Relaxed surfaces of GeNiO3 (C2/m)

Miller indices refer to the conventional cell with roughly a = 12.6 Å, b = 3.0 Å, c = 5.8 Å, beta = 102.2°. A slab's termination, or an adsorbate's site, needn't be the most stable one. Unless it was free, the lattice is the bulk crystal's, which may come from another functional.

A (100) slab (4 Ge, 4 Ni and 12 O atoms), relaxed in r2SCAN+U:
20
Lattice="3.0224 0 0 0 5.7934 0 0 0 25.8263" pbc="T T F"
O 0 2.835 6.94
Ge 1.511 2.986 7.865
O 1.511 4.589 8.567
Ni 0 0.083 8.798
O 1.511 1.513 8.879
O 0 0.216 10.835
Ni 1.511 1.669 10.935
O 0 3.002 10.959
Ge 0 4.521 11.759
O 1.511 4.601 12.752
O 1.511 1.621 13.075
Ge 0 1.701 14.068
O 0 3.22 14.868
Ni 1.511 4.553 14.891
O 0 0.212 14.991
O 1.511 4.709 16.948
Ni 0 0.345 17.028
O 1.511 1.633 17.258
Ge 1.511 3.235 17.962
O 0 3.386 18.887
